Relaxed structures: Pnnm FeP2(010) on Fm-3m Rb2PbCl6(111)

7 cells of FeP2(010) on 2 of Rb2PbCl6(111), with [10-2] along [10-1]; the film is strained by +0.0% and −4.5% in the plane and +1.1% along its normal. The learned potential PET-MAD placed the film on the substrate, for up to three pairs of terminations. DFT then relaxed up to 6 Å on each side of the interface, with the rest of the substrate held and the rest of the film rigid, and the same atoms of each slab alone.

The interface (48 Cl, 56 Fe, 112 P, 8 Pb and 16 Rb atoms), relaxed in r2SCAN+rVV10:
240
Lattice="7.1708 0 0 0 12.4201 0 0 0 60.48" pbc="T T F"
Cl 1.812 1.059 7.705
Cl 5.348 1.053 7.715
Cl 3.582 4.119 7.701
Cl 1.763 7.263 7.715
Cl 5.398 7.269 7.705
Cl 7.168 10.329 7.701
Rb 0.001 4.142 7.974
Rb 3.586 10.352 7.974
Pb 0.003 0.004 9.119
Pb 3.588 6.214 9.119
Cl 7.17 2.054 10.641
Cl 1.814 5.186 10.639
Cl 5.362 5.188 10.638
Cl 3.585 8.264 10.641
Cl 1.776 11.398 10.638
Cl 5.399 11.396 10.639
Rb 3.586 2.073 10.684
Rb 0.001 8.283 10.684
Rb 0 0 13.591
Cl 3.585 0.002 13.592
Cl 1.794 3.104 13.592
Cl 5.377 3.104 13.592
Cl 0 6.212 13.592
Rb 3.585 6.21 13.591
Cl 1.791 9.314 13.592
Cl 5.379 9.314 13.592
Pb 3.585 2.07 15.055
Pb 0 8.28 15.055
Cl 1.794 1.036 16.517
Cl 5.377 1.036 16.517
Rb 0 4.14 16.518
Cl 3.585 4.138 16.517
Cl 1.791 7.246 16.517
Cl 5.379 7.246 16.517
Cl 0 10.349 16.517
Rb 3.585 10.35 16.518
Cl 0 2.071 19.447
Rb 3.585 2.07 19.446
Cl 1.791 5.174 19.447
Cl 5.379 5.174 19.447
Rb 0 8.28 19.446
Cl 3.585 8.282 19.447
Cl 1.794 11.384 19.447
Cl 5.377 11.384 19.447
Pb 0 4.14 20.91
Pb 3.585 10.35 20.91
Rb 0 0 22.373
Cl 1.791 3.106 22.372
Cl 5.379 3.106 22.372
Cl 0 6.208 22.372
Rb 3.585 6.21 22.373
Cl 1.794 9.316 22.372
Cl 5.377 9.316 22.372
Cl 3.585 12.419 22.372
Cl 1.95 7.291 25.149
Cl 1.669 1.048 25.223
Rb 7.14 4.059 25.207
Rb 3.57 10.335 25.203
Cl 7.019 10.372 25.32
Cl 5.31 1.02 25.431
Cl 3.553 4.085 25.37
Cl 5.5 7.016 25.477
Pb 3.506 6.167 26.836
Pb 7.168 12.414 26.854
Cl 1.395 5.298 27.942
Rb 3.53 1.952 27.982
Rb 0.021 8.387 27.961
Cl 1.983 11.324 27.978
Cl 3.536 8.37 28.093
Cl 0.127 2.002 28.402
Cl 5.471 11.376 28.468
Cl 5.005 5.01 28.556
P 2.786 0.25 31.269
P 4.821 2.026 31.276
P 6.888 3.816 31.275
P 1.768 5.561 31.295
P 3.81 7.324 31.287
P 5.852 9.09 31.269
P 0.732 10.861 31.27
Fe 0.755 0.511 32.224
Fe 2.799 2.298 32.249
Fe 4.851 4.072 32.23
Fe 6.9 5.847 32.249
Fe 3.822 9.386 32.238
Fe 5.873 11.161 32.224
Fe 1.781 7.612 32.254
P 5.843 0.848 32.853
P 0.72 2.623 32.857
P 2.773 4.404 32.883
P 4.819 6.178 32.88
P 6.868 7.954 32.875
P 1.742 9.723 32.873
P 3.793 11.497 32.857
P 3.284 1.737 34.232
P 5.334 3.51 34.222
P 0.214 5.287 34.233
P 2.262 7.059 34.238
P 4.308 8.833 34.229
P 6.357 10.61 34.222
P 1.236 12.381 34.221
Fe 5.323 1.454 34.973
Fe 0.199 3.229 34.975
Fe 2.252 5.001 34.986
Fe 4.3 6.776 34.986
Fe 6.346 8.556 34.979
Fe 1.224 10.327 34.98
Fe 3.273 12.1 34.974
P 0.192 1.17 35.727
P 2.239 2.945 35.735
P 4.292 4.717 35.732
P 6.339 6.496 35.735
P 1.214 8.27 35.736
P 3.263 10.043 35.732
P 5.313 11.816 35.728
P 2.76 0.275 37.058
P 4.808 2.049 37.058
P 6.857 3.823 37.058
P 1.735 5.597 37.058
P 3.784 7.372 37.058
P 5.833 9.146 37.058
P 0.711 10.92 37.058
Fe 0.715 0.567 37.816
Fe 2.764 2.341 37.816
Fe 4.812 4.115 37.816
Fe 6.861 5.89 37.816
Fe 1.739 7.664 37.816
Fe 3.788 9.438 37.816
Fe 5.837 11.213 37.816
P 5.84 0.858 38.578
P 0.718 2.632 38.578
P 2.767 4.407 38.578
P 4.816 6.181 38.578
P 6.865 7.955 38.578
P 1.743 9.729 38.578
P 3.792 11.504 38.578
P 3.277 1.744 39.9
P 5.326 3.518 39.9
P 0.204 5.292 39.9
P 2.253 7.067 39.9
P 4.302 8.841 39.9
P 6.351 10.615 39.9
P 1.229 12.39 39.9
Fe 5.324 1.454 40.662
Fe 0.202 3.228 40.662
Fe 2.251 5.002 40.662
Fe 4.3 6.777 40.662
Fe 6.348 8.551 40.662
Fe 1.226 10.325 40.662
Fe 3.275 12.1 40.662
P 0.2 1.162 41.419
P 2.249 2.936 41.419
P 4.297 4.711 41.419
P 6.346 6.485 41.419
P 1.224 8.259 41.419
P 3.273 10.034 41.419
P 5.322 11.808 41.419
P 2.76 0.275 42.743
P 4.808 2.049 42.743
P 6.857 3.823 42.743
P 1.735 5.597 42.743
P 3.784 7.372 42.743
P 5.833 9.146 42.743
P 0.711 10.92 42.743
Fe 0.715 0.567 43.502
Fe 2.764 2.341 43.502
Fe 4.812 4.115 43.502
Fe 6.861 5.89 43.502
Fe 1.739 7.664 43.502
Fe 3.788 9.438 43.502
Fe 5.837 11.213 43.502
P 5.84 0.858 44.264
P 0.718 2.632 44.264
P 2.767 4.407 44.264
P 4.816 6.181 44.264
P 6.865 7.955 44.264
P 1.743 9.729 44.264
P 3.792 11.504 44.264
P 3.277 1.744 45.586
P 5.326 3.518 45.586
P 0.204 5.292 45.586
P 2.253 7.067 45.586
P 4.302 8.841 45.586
P 6.351 10.615 45.586
P 1.229 12.39 45.586
Fe 5.324 1.454 46.347
Fe 0.202 3.228 46.347
Fe 2.251 5.002 46.347
Fe 4.3 6.777 46.347
Fe 6.348 8.551 46.347
Fe 1.226 10.325 46.347
Fe 3.275 12.1 46.347
P 0.2 1.162 47.105
P 2.249 2.936 47.105
P 4.297 4.711 47.105
P 6.346 6.485 47.105
P 1.224 8.259 47.105
P 3.273 10.034 47.105
P 5.322 11.808 47.105
P 2.756 0.282 48.413
P 4.804 2.056 48.413
P 6.853 3.831 48.413
P 1.731 5.605 48.413
P 3.78 7.379 48.413
P 5.829 9.154 48.413
P 0.707 10.928 48.413
Fe 0.721 0.562 49.163
Fe 2.77 2.336 49.163
Fe 4.819 4.11 49.163
Fe 6.868 5.885 49.163
Fe 1.746 7.659 49.163
Fe 3.794 9.433 49.163
Fe 5.843 11.207 49.163
P 5.851 0.849 49.922
P 0.729 2.623 49.922
P 2.778 4.397 49.922
P 4.826 6.172 49.922
P 6.875 7.946 49.922
P 1.753 9.72 49.922
P 3.802 11.495 49.922
P 3.313 1.705 51.254
P 5.362 3.479 51.254
P 0.24 5.254 51.254
P 2.289 7.028 51.254
P 4.338 8.802 51.254
P 6.386 10.577 51.254
P 1.264 12.351 51.254
Fe 5.378 1.394 51.908
Fe 0.256 3.168 51.908
Fe 2.304 4.942 51.908
Fe 4.353 6.717 51.908
Fe 6.402 8.491 51.908
Fe 1.28 10.265 51.908
Fe 3.329 12.04 51.908
P 0.244 1.107 52.833
P 2.293 2.881 52.833
P 4.342 4.655 52.833
P 6.391 6.43 52.833
P 1.269 8.204 52.833
P 3.317 9.978 52.833
P 5.366 11.753 52.833

The strained slab of Pnnm FeP2(010) alone (56 Fe and 112 P atoms), relaxed in r2SCAN+rVV10:
168
Lattice="7.1708 0 0 0 12.4201 0 0 0 34.56" pbc="T T F"
P 2.767 0.25 6.47
P 4.817 2.025 6.47
P 6.865 3.799 6.47
P 1.743 5.573 6.47
P 3.792 7.348 6.47
P 5.84 9.121 6.47
P 0.719 10.896 6.47
Fe 0.74 0.526 7.438
Fe 2.788 2.301 7.438
Fe 4.837 4.075 7.438
Fe 6.886 5.849 7.438
Fe 1.764 7.623 7.438
Fe 3.813 9.398 7.438
Fe 5.862 11.172 7.438
P 5.828 0.863 8.065
P 0.706 2.637 8.065
P 2.755 4.411 8.065
P 4.804 6.186 8.065
P 6.852 7.96 8.065
P 1.731 9.734 8.065
P 3.779 11.508 8.065
P 3.269 1.747 9.428
P 5.318 3.522 9.428
P 0.196 5.296 9.428
P 2.245 7.07 9.428
P 4.294 8.845 9.428
P 6.343 10.619 9.428
P 1.22 12.393 9.428
Fe 5.307 1.465 10.176
Fe 0.185 3.239 10.176
Fe 2.234 5.014 10.176
Fe 4.283 6.788 10.176
Fe 6.332 8.562 10.176
Fe 1.209 10.337 10.176
Fe 3.258 12.111 10.176
P 0.175 1.182 10.931
P 2.224 2.956 10.931
P 4.273 4.73 10.931
P 6.322 6.505 10.931
P 1.2 8.279 10.931
P 3.248 10.053 10.931
P 5.297 11.828 10.931
P 2.742 0.285 12.256
P 4.791 2.059 12.256
P 6.84 3.833 12.256
P 1.718 5.607 12.256
P 3.767 7.382 12.256
P 5.815 9.156 12.256
P 0.693 10.93 12.256
Fe 0.698 0.577 13.014
Fe 2.746 2.351 13.014
Fe 4.795 4.125 13.014
Fe 6.844 5.9 13.014
Fe 1.722 7.674 13.014
Fe 3.771 9.448 13.014
Fe 5.819 11.223 13.014
P 5.823 0.868 13.776
P 0.701 2.642 13.776
P 2.75 4.417 13.776
P 4.799 6.191 13.776
P 6.847 7.965 13.776
P 1.725 9.739 13.776
P 3.774 11.514 13.776
P 3.26 1.754 15.098
P 5.309 3.528 15.098
P 0.187 5.302 15.098
P 2.236 7.077 15.098
P 4.284 8.851 15.098
P 6.333 10.625 15.098
P 1.211 12.4 15.098
Fe 5.307 1.464 15.86
Fe 0.185 3.238 15.86
Fe 2.233 5.013 15.86
Fe 4.282 6.787 15.86
Fe 6.331 8.561 15.86
Fe 1.209 10.335 15.86
Fe 3.258 12.11 15.86
P 0.182 1.172 16.617
P 2.231 2.946 16.617
P 4.28 4.721 16.617
P 6.329 6.495 16.617
P 1.207 8.269 16.617
P 3.256 10.044 16.617
P 5.304 11.818 16.617
P 2.742 0.285 17.941
P 4.791 2.059 17.941
P 6.84 3.833 17.941
P 1.718 5.607 17.941
P 3.767 7.382 17.941
P 5.815 9.156 17.941
P 0.693 10.93 17.941
Fe 0.698 0.577 18.7
Fe 2.746 2.351 18.7
Fe 4.795 4.125 18.7
Fe 6.844 5.9 18.7
Fe 1.722 7.674 18.7
Fe 3.771 9.448 18.7
Fe 5.819 11.223 18.7
P 5.823 0.868 19.462
P 0.701 2.642 19.462
P 2.75 4.417 19.462
P 4.799 6.191 19.462
P 6.847 7.965 19.462
P 1.725 9.739 19.462
P 3.774 11.514 19.462
P 3.26 1.754 20.784
P 5.309 3.528 20.784
P 0.187 5.302 20.784
P 2.236 7.077 20.784
P 4.284 8.851 20.784
P 6.333 10.625 20.784
P 1.211 12.4 20.784
Fe 5.307 1.464 21.545
Fe 0.185 3.238 21.545
Fe 2.233 5.013 21.545
Fe 4.282 6.787 21.545
Fe 6.331 8.561 21.545
Fe 1.209 10.335 21.545
Fe 3.258 12.11 21.545
P 0.182 1.172 22.303
P 2.231 2.946 22.303
P 4.28 4.721 22.303
P 6.329 6.495 22.303
P 1.207 8.269 22.303
P 3.256 10.044 22.303
P 5.304 11.818 22.303
P 2.738 0.292 23.611
P 4.787 2.067 23.611
P 6.836 3.841 23.611
P 1.714 5.615 23.611
P 3.763 7.389 23.611
P 5.812 9.164 23.611
P 0.69 10.938 23.611
Fe 0.704 0.572 24.361
Fe 2.753 2.346 24.361
Fe 4.801 4.12 24.361
Fe 6.85 5.895 24.361
Fe 1.728 7.669 24.361
Fe 3.777 9.443 24.361
Fe 5.826 11.218 24.361
P 5.833 0.859 25.119
P 0.711 2.633 25.119
P 2.76 4.407 25.119
P 4.809 6.182 25.119
P 6.858 7.956 25.119
P 1.736 9.73 25.119
P 3.785 11.505 25.119
P 3.296 1.715 26.451
P 5.345 3.49 26.451
P 0.223 5.264 26.451
P 2.272 7.038 26.451
P 4.32 8.812 26.451
P 6.369 10.587 26.451
P 1.247 12.361 26.451
Fe 5.36 1.404 27.106
Fe 0.238 3.178 27.106
Fe 2.287 4.952 27.106
Fe 4.336 6.727 27.106
Fe 6.385 8.501 27.106
Fe 1.263 10.275 27.106
Fe 3.311 12.05 27.106
P 0.227 1.117 28.03
P 2.276 2.891 28.03
P 4.324 4.666 28.03
P 6.373 6.44 28.03
P 1.251 8.214 28.03
P 3.3 9.989 28.03
P 5.349 11.763 28.03
